Relaxed structures from a DFT study of TaCpN(CO) adsorbed on N-terminated ε-TaN(10-11)

They can include metastable forms and reference structures, such as a clean host or a free molecule. Learned potentials proposed many of the starting structures, and made any amorphous part.

A slab (C6H5N49OTa49), relaxed in rev-vdW-DF2 with the first 56 atoms held:
110
Lattice="10.7408 0 0 0 10.4199 0 0 0 27.5" pbc="T T F"
N 3.712 1.023 6
N 9.083 3.628 6
N 3.712 6.233 6
N 9.083 8.838 6
Ta 5.541 0 6.553
Ta 0.17 2.605 6.553
Ta 5.541 5.21 6.553
Ta 0.17 7.815 6.553
Ta 2.224 0 6.961
N 7.594 0.559 6.961
Ta 7.594 2.605 6.961
N 2.224 3.164 6.961
Ta 2.224 5.21 6.961
N 7.594 5.769 6.961
Ta 7.594 7.815 6.961
N 2.224 8.374 6.961
Ta 9.648 0 7.369
Ta 4.277 2.605 7.369
Ta 9.648 5.21 7.369
Ta 4.277 7.815 7.369
N 0.735 1.023 7.922
N 6.106 3.628 7.922
N 0.735 6.233 7.922
N 6.106 8.838 7.922
N 5.292 1.023 8.447
N 10.662 3.628 8.447
N 5.292 6.233 8.447
N 10.662 8.838 8.447
Ta 7.12 0 9
Ta 1.75 2.605 9
Ta 7.12 5.21 9
Ta 1.75 7.815 9
Ta 3.803 0 9.408
N 9.174 0.559 9.408
Ta 9.174 2.605 9.408
N 3.803 3.164 9.408
Ta 3.803 5.21 9.408
N 9.174 5.769 9.408
Ta 9.174 7.815 9.408
N 3.803 8.374 9.408
Ta 0.486 0 9.816
Ta 5.857 2.605 9.816
Ta 0.486 5.21 9.816
Ta 5.857 7.815 9.816
N 2.315 1.023 10.369
N 7.685 3.628 10.369
N 2.315 6.233 10.369
N 7.685 8.838 10.369
N 6.872 1.023 10.894
N 1.501 3.628 10.894
N 6.872 6.233 10.894
N 1.501 8.838 10.894
Ta 8.7 0 11.447
Ta 3.33 2.605 11.447
Ta 8.7 5.21 11.447
Ta 3.33 7.815 11.447
N 0.011 0.551 11.834
Ta 0.029 7.786 11.847
N 5.394 8.38 11.848
Ta 0.017 2.598 11.86
N 5.376 3.168 11.854
Ta 5.378 5.21 11.865
N 0.021 5.747 11.873
Ta 5.403 10.413 11.862
Ta 7.435 2.596 12.275
Ta 2.085 5.219 12.283
Ta 7.444 7.811 12.27
Ta 2.062 10.413 12.257
N 3.897 1.012 12.795
N 9.254 3.636 12.804
N 3.889 6.271 12.78
N 9.285 8.813 12.78
N 8.467 0.984 13.307
N 3.049 8.821 13.325
N 3.048 3.604 13.386
N 8.406 6.19 13.351
Ta 4.905 2.588 13.909
Ta 4.994 7.854 13.907
Ta 10.368 10.368 13.892
Ta 10.366 5.179 13.953
N 1.626 0.536 14.34
Ta 1.474 2.556 14.261
N 6.929 3.157 14.29
Ta 6.856 5.197 14.309
N 1.625 5.809 14.318
Ta 1.512 7.799 14.273
N 7.042 8.427 14.331
Ta 6.994 0.01 14.373
Ta 3.694 0.007 14.586
Ta 9.104 7.819 14.59
Ta 9.051 2.523 14.697
Ta 3.775 5.232 14.657
N 5.429 6.289 15.115
N 0.009 3.508 15.175
N 0.005 8.772 15.157
N 5.35 0.929 15.275
N 8.066 1.349 15.922
C 4.829 3.713 15.872
Ta 6.311 2.269 16.438
O 3.766 4.268 16.472
H 3.744 2.077 18.104
H 5.367 10.313 18.162
C 5.666 0.924 18.337
C 4.811 2.066 18.314
H 7.875 0.755 18.643
C 6.983 1.373 18.617
C 5.606 3.218 18.568
H 5.245 4.241 18.583
C 6.949 2.787 18.747
H 7.809 3.431 18.919

A slab (C6H5N49OTa49), relaxed in rev-vdW-DF2 with the first 56 atoms held:
110
Lattice="10.7408 0 0 0 10.4199 0 0 0 27.5" pbc="T T F"
N 3.712 1.023 6
N 9.083 3.628 6
N 3.712 6.233 6
N 9.083 8.838 6
Ta 5.541 0 6.553
Ta 0.17 2.605 6.553
Ta 5.541 5.21 6.553
Ta 0.17 7.815 6.553
Ta 2.224 0 6.961
N 7.594 0.559 6.961
Ta 7.594 2.605 6.961
N 2.224 3.164 6.961
Ta 2.224 5.21 6.961
N 7.594 5.769 6.961
Ta 7.594 7.815 6.961
N 2.224 8.374 6.961
Ta 9.648 0 7.369
Ta 4.277 2.605 7.369
Ta 9.648 5.21 7.369
Ta 4.277 7.815 7.369
N 0.735 1.023 7.922
N 6.106 3.628 7.922
N 0.735 6.233 7.922
N 6.106 8.838 7.922
N 5.292 1.023 8.447
N 10.662 3.628 8.447
N 5.292 6.233 8.447
N 10.662 8.838 8.447
Ta 7.12 0 9
Ta 1.75 2.605 9
Ta 7.12 5.21 9
Ta 1.75 7.815 9
Ta 3.803 0 9.408
N 9.174 0.559 9.408
Ta 9.174 2.605 9.408
N 3.803 3.164 9.408
Ta 3.803 5.21 9.408
N 9.174 5.769 9.408
Ta 9.174 7.815 9.408
N 3.803 8.374 9.408
Ta 0.486 0 9.816
Ta 5.857 2.605 9.816
Ta 0.486 5.21 9.816
Ta 5.857 7.815 9.816
N 2.315 1.023 10.369
N 7.685 3.628 10.369
N 2.315 6.233 10.369
N 7.685 8.838 10.369
N 6.872 1.023 10.894
N 1.501 3.628 10.894
N 6.872 6.233 10.894
N 1.501 8.838 10.894
Ta 8.7 0 11.447
Ta 3.33 2.605 11.447
Ta 8.7 5.21 11.447
Ta 3.33 7.815 11.447
N 0.024 0.565 11.848
N 5.381 3.156 11.834
Ta 5.399 10.391 11.847
Ta 0.033 2.598 11.862
Ta 5.387 5.203 11.86
N 0.005 5.773 11.854
Ta 0.007 7.814 11.865
N 5.392 8.352 11.873
Ta 7.432 2.598 12.257
Ta 2.064 5.201 12.275
Ta 7.456 7.824 12.283
Ta 2.074 10.416 12.27
N 3.914 0.999 12.779
N 9.267 3.617 12.795
N 3.883 6.241 12.804
N 9.259 8.876 12.78
N 8.419 1.006 13.325
N 3.096 3.589 13.307
N 8.419 6.209 13.386
N 3.036 8.796 13.351
Ta 10.365 0.039 13.907
Ta 4.998 2.553 13.892
Ta 10.275 5.194 13.909
Ta 4.995 7.784 13.953
N 1.672 0.612 14.331
N 6.997 3.141 14.34
Ta 6.845 5.161 14.261
N 1.559 5.762 14.29
Ta 1.486 7.802 14.309
N 6.995 8.414 14.318
Ta 6.882 10.404 14.273
Ta 1.624 2.615 14.373
Ta 3.733 0.004 14.59
Ta 9.064 2.613 14.586
Ta 3.681 5.128 14.698
Ta 9.146 7.837 14.658
N 0.059 8.894 15.114
N 5.375 0.957 15.157
N 5.38 6.112 15.174
N 10.72 3.535 15.275
N 2.695 3.954 15.922
C 10.201 6.32 15.873
Ta 0.941 4.874 16.438
O 9.141 6.877 16.475
H 9.115 4.753 18.112
H 10.671 2.521 18.161
C 0.261 3.542 18.337
C 10.182 4.708 18.319
H 2.465 3.304 18.633
C 1.592 3.949 18.611
C 0.272 5.836 18.571
H 10.682 6.87 18.59
C 1.602 5.364 18.745
H 2.483 5.98 18.914

A slab (C6H5N49OTa49), relaxed in rev-vdW-DF2 with the first 56 atoms held:
110
Lattice="10.7408 0 0 0 10.4199 0 0 0 27.5" pbc="T T F"
N 3.712 1.023 6
N 9.083 3.628 6
N 3.712 6.233 6
N 9.083 8.838 6
Ta 5.541 0 6.553
Ta 0.17 2.605 6.553
Ta 5.541 5.21 6.553
Ta 0.17 7.815 6.553
Ta 2.224 0 6.961
N 7.594 0.559 6.961
Ta 7.594 2.605 6.961
N 2.224 3.164 6.961
Ta 2.224 5.21 6.961
N 7.594 5.769 6.961
Ta 7.594 7.815 6.961
N 2.224 8.374 6.961
Ta 9.648 0 7.369
Ta 4.277 2.605 7.369
Ta 9.648 5.21 7.369
Ta 4.277 7.815 7.369
N 0.735 1.023 7.922
N 6.106 3.628 7.922
N 0.735 6.233 7.922
N 6.106 8.838 7.922
N 5.292 1.023 8.447
N 10.662 3.628 8.447
N 5.292 6.233 8.447
N 10.662 8.838 8.447
Ta 7.12 0 9
Ta 1.75 2.605 9
Ta 7.12 5.21 9
Ta 1.75 7.815 9
Ta 3.803 0 9.408
N 9.174 0.559 9.408
Ta 9.174 2.605 9.408
N 3.803 3.164 9.408
Ta 3.803 5.21 9.408
N 9.174 5.769 9.408
Ta 9.174 7.815 9.408
N 3.803 8.374 9.408
Ta 0.486 0 9.816
Ta 5.857 2.605 9.816
Ta 0.486 5.21 9.816
Ta 5.857 7.815 9.816
N 2.315 1.023 10.369
N 7.685 3.628 10.369
N 2.315 6.233 10.369
N 7.685 8.838 10.369
N 6.872 1.023 10.894
N 1.501 3.628 10.894
N 6.872 6.233 10.894
N 1.501 8.838 10.894
Ta 8.7 0 11.447
Ta 3.33 2.605 11.447
Ta 8.7 5.21 11.447
Ta 3.33 7.815 11.447
N 0.015 0.557 11.846
Ta 0.025 7.799 11.846
Ta 0.011 2.603 11.867
N 5.375 3.157 11.874
Ta 5.384 5.2 11.864
N 0.015 5.755 11.865
N 5.387 8.377 11.852
Ta 5.39 10.415 11.857
Ta 2.064 -0.001 12.272
Ta 7.426 2.595 12.288
Ta 2.071 5.232 12.259
Ta 7.448 7.817 12.26
N 3.906 1.032 12.827
N 9.25 3.629 12.815
N 3.888 6.258 12.779
N 9.284 8.829 12.786
N 8.457 0.986 13.298
N 3.016 3.631 13.326
N 8.429 6.213 13.305
N 3.045 8.814 13.329
Ta 10.361 5.205 13.94
Ta 4.98 7.836 13.916
Ta 10.363 10.403 13.905
Ta 4.883 2.657 13.999
N 1.647 0.562 14.335
Ta 1.49 2.571 14.271
Ta 6.876 5.276 14.266
N 1.617 5.824 14.304
Ta 1.493 7.824 14.269
N 7.044 8.362 14.328
Ta 6.968 10.372 14.341
N 6.977 3.238 14.451
Ta 3.695 5.226 14.643
Ta 9.118 7.794 14.584
Ta 3.762 10.394 14.59
Ta 9.094 2.538 14.675
N 5.394 6.219 15.136
N 0.006 3.521 15.175
N 10.728 8.799 15.166
N 5.393 0.906 15.324
N 8.091 0.988 15.818
C 4.119 3.368 15.799
Ta 6.655 2.205 16.29
O 3.473 4.223 16.511
H 6.323 5.16 17.375
H 8.837 4.139 17.531
C 7.922 3.641 17.846
C 6.598 4.181 17.767
C 5.698 3.231 18.326
C 7.825 2.351 18.43
H 4.623 3.355 18.413
H 8.648 1.659 18.584
C 6.451 2.092 18.715
H 6.051 1.183 19.159

A slab (C6H5N49OTa49), relaxed in rev-vdW-DF2 with the first 56 atoms held:
110
Lattice="10.7408 0 0 0 10.4199 0 0 0 27.5" pbc="T T F"
N 3.712 1.023 6
N 9.083 3.628 6
N 3.712 6.233 6
N 9.083 8.838 6
Ta 5.541 0 6.553
Ta 0.17 2.605 6.553
Ta 5.541 5.21 6.553
Ta 0.17 7.815 6.553
Ta 2.224 0 6.961
N 7.594 0.559 6.961
Ta 7.594 2.605 6.961
N 2.224 3.164 6.961
Ta 2.224 5.21 6.961
N 7.594 5.769 6.961
Ta 7.594 7.815 6.961
N 2.224 8.374 6.961
Ta 9.648 0 7.369
Ta 4.277 2.605 7.369
Ta 9.648 5.21 7.369
Ta 4.277 7.815 7.369
N 0.735 1.023 7.922
N 6.106 3.628 7.922
N 0.735 6.233 7.922
N 6.106 8.838 7.922
N 5.292 1.023 8.447
N 10.662 3.628 8.447
N 5.292 6.233 8.447
N 10.662 8.838 8.447
Ta 7.12 0 9
Ta 1.75 2.605 9
Ta 7.12 5.21 9
Ta 1.75 7.815 9
Ta 3.803 0 9.408
N 9.174 0.559 9.408
Ta 9.174 2.605 9.408
N 3.803 3.164 9.408
Ta 3.803 5.21 9.408
N 9.174 5.769 9.408
Ta 9.174 7.815 9.408
N 3.803 8.374 9.408
Ta 0.486 0 9.816
Ta 5.857 2.605 9.816
Ta 0.486 5.21 9.816
Ta 5.857 7.815 9.816
N 2.315 1.023 10.369
N 7.685 3.628 10.369
N 2.315 6.233 10.369
N 7.685 8.838 10.369
N 6.872 1.023 10.894
N 1.501 3.628 10.894
N 6.872 6.233 10.894
N 1.501 8.838 10.894
Ta 8.7 0 11.447
Ta 3.33 2.605 11.447
Ta 8.7 5.21 11.447
Ta 3.33 7.815 11.447
Ta 0.018 7.811 11.842
N 0.019 0.565 11.864
Ta 0.019 2.604 11.857
N 5.382 3.158 11.859
Ta 5.382 5.199 11.862
N 0.013 5.766 11.857
N 5.376 8.367 11.857
Ta 5.397 10.408 11.866
Ta 2.084 0.01 12.278
Ta 7.43 2.605 12.267
Ta 2.062 5.22 12.257
Ta 7.436 7.803 12.256
N 3.924 1.023 12.842
N 9.268 3.632 12.796
N 3.881 6.24 12.801
N 9.27 8.839 12.79
N 8.435 1.004 13.32
N 3.037 3.606 13.308
N 8.421 6.215 13.317
N 3.036 8.804 13.379
Ta 10.346 0.041 13.94
Ta 4.948 2.613 13.95
Ta 10.345 5.234 13.942
Ta 4.972 7.78 13.932
Ta 6.955 10.336 14.227
N 1.623 0.641 14.288
N 6.989 3.205 14.322
Ta 6.878 5.219 14.264
N 1.591 5.836 14.264
Ta 1.455 7.82 14.252
N 6.998 8.335 14.32
Ta 1.507 2.64 14.354
Ta 9.094 2.646 14.596
Ta 3.673 5.171 14.632
Ta 9.091 7.846 14.587
Ta 3.676 10.354 14.749
N 5.532 0.936 15.193
N 10.686 3.611 15.182
N 5.364 6.141 15.16
N 10.723 8.807 15.156
C 3.831 3.088 15.792
O 2.685 3.852 15.912
N 3.39 0.2 16.666
Ta 4.687 1.526 16.892
H 7.791 1.736 17.67
H 6.439 4.077 17.843
C 6.831 1.897 18.159
C 6.132 3.123 18.268
C 6.053 0.884 18.799
H 6.317 10.253 18.887
C 4.912 2.877 18.957
H 4.148 3.617 19.183
C 4.873 1.496 19.306
H 4.072 0.989 19.837

A slab (C6H5N49OTa49), relaxed in rev-vdW-DF2 with the first 56 atoms held:
110
Lattice="10.7408 0 0 0 10.4199 0 0 0 27.5" pbc="T T F"
N 3.712 1.023 6
N 9.083 3.628 6
N 3.712 6.233 6
N 9.083 8.838 6
Ta 5.541 0 6.553
Ta 0.17 2.605 6.553
Ta 5.541 5.21 6.553
Ta 0.17 7.815 6.553
Ta 2.224 0 6.961
N 7.594 0.559 6.961
Ta 7.594 2.605 6.961
N 2.224 3.164 6.961
Ta 2.224 5.21 6.961
N 7.594 5.769 6.961
Ta 7.594 7.815 6.961
N 2.224 8.374 6.961
Ta 9.648 0 7.369
Ta 4.277 2.605 7.369
Ta 9.648 5.21 7.369
Ta 4.277 7.815 7.369
N 0.735 1.023 7.922
N 6.106 3.628 7.922
N 0.735 6.233 7.922
N 6.106 8.838 7.922
N 5.292 1.023 8.447
N 10.662 3.628 8.447
N 5.292 6.233 8.447
N 10.662 8.838 8.447
Ta 7.12 0 9
Ta 1.75 2.605 9
Ta 7.12 5.21 9
Ta 1.75 7.815 9
Ta 3.803 0 9.408
N 9.174 0.559 9.408
Ta 9.174 2.605 9.408
N 3.803 3.164 9.408
Ta 3.803 5.21 9.408
N 9.174 5.769 9.408
Ta 9.174 7.815 9.408
N 3.803 8.374 9.408
Ta 0.486 0 9.816
Ta 5.857 2.605 9.816
Ta 0.486 5.21 9.816
Ta 5.857 7.815 9.816
N 2.315 1.023 10.369
N 7.685 3.628 10.369
N 2.315 6.233 10.369
N 7.685 8.838 10.369
N 6.872 1.023 10.894
N 1.501 3.628 10.894
N 6.872 6.233 10.894
N 1.501 8.838 10.894
Ta 8.7 0 11.447
Ta 3.33 2.605 11.447
Ta 8.7 5.21 11.447
Ta 3.33 7.815 11.447
Ta 0.018 2.601 11.842
N 0.013 0.556 11.857
N 5.376 3.157 11.857
Ta 5.397 5.198 11.866
N 0.019 5.775 11.864
Ta 0.019 7.814 11.857
N 5.382 8.368 11.859
Ta 5.382 10.409 11.862
Ta 2.062 0.01 12.257
Ta 7.436 2.593 12.256
Ta 2.085 5.22 12.278
Ta 7.43 7.815 12.267
N 3.881 1.03 12.801
N 9.27 3.629 12.79
N 3.924 6.233 12.842
N 9.268 8.842 12.796
N 8.421 1.005 13.317
N 8.435 6.214 13.32
N 3.037 8.816 13.308
N 3.036 3.594 13.379
Ta 10.345 0.025 13.942
Ta 4.972 2.57 13.932
Ta 10.346 5.251 13.94
Ta 4.949 7.823 13.949
Ta 6.955 5.126 14.226
Ta 6.878 0.009 14.264
N 1.591 0.626 14.264
Ta 1.456 2.61 14.252
N 6.998 3.125 14.32
N 1.623 5.851 14.288
N 6.989 8.415 14.322
Ta 1.507 7.85 14.354
Ta 9.091 2.636 14.587
Ta 9.094 7.856 14.596
Ta 3.673 10.381 14.632
Ta 3.676 5.144 14.75
N 5.364 0.931 15.16
N 10.723 3.597 15.156
N 5.532 6.146 15.192
N 10.686 8.822 15.182
C 3.831 8.298 15.792
O 2.685 9.062 15.912
N 3.391 5.411 16.667
Ta 4.689 6.737 16.891
H 7.79 6.857 17.686
H 6.52 9.247 17.804
C 6.833 7.061 18.165
C 6.178 8.312 18.246
C 6.018 6.09 18.822
H 6.244 5.031 18.933
C 4.946 8.123 18.931
H 4.207 8.894 19.137
C 4.857 6.752 19.308
H 4.035 6.284 19.843
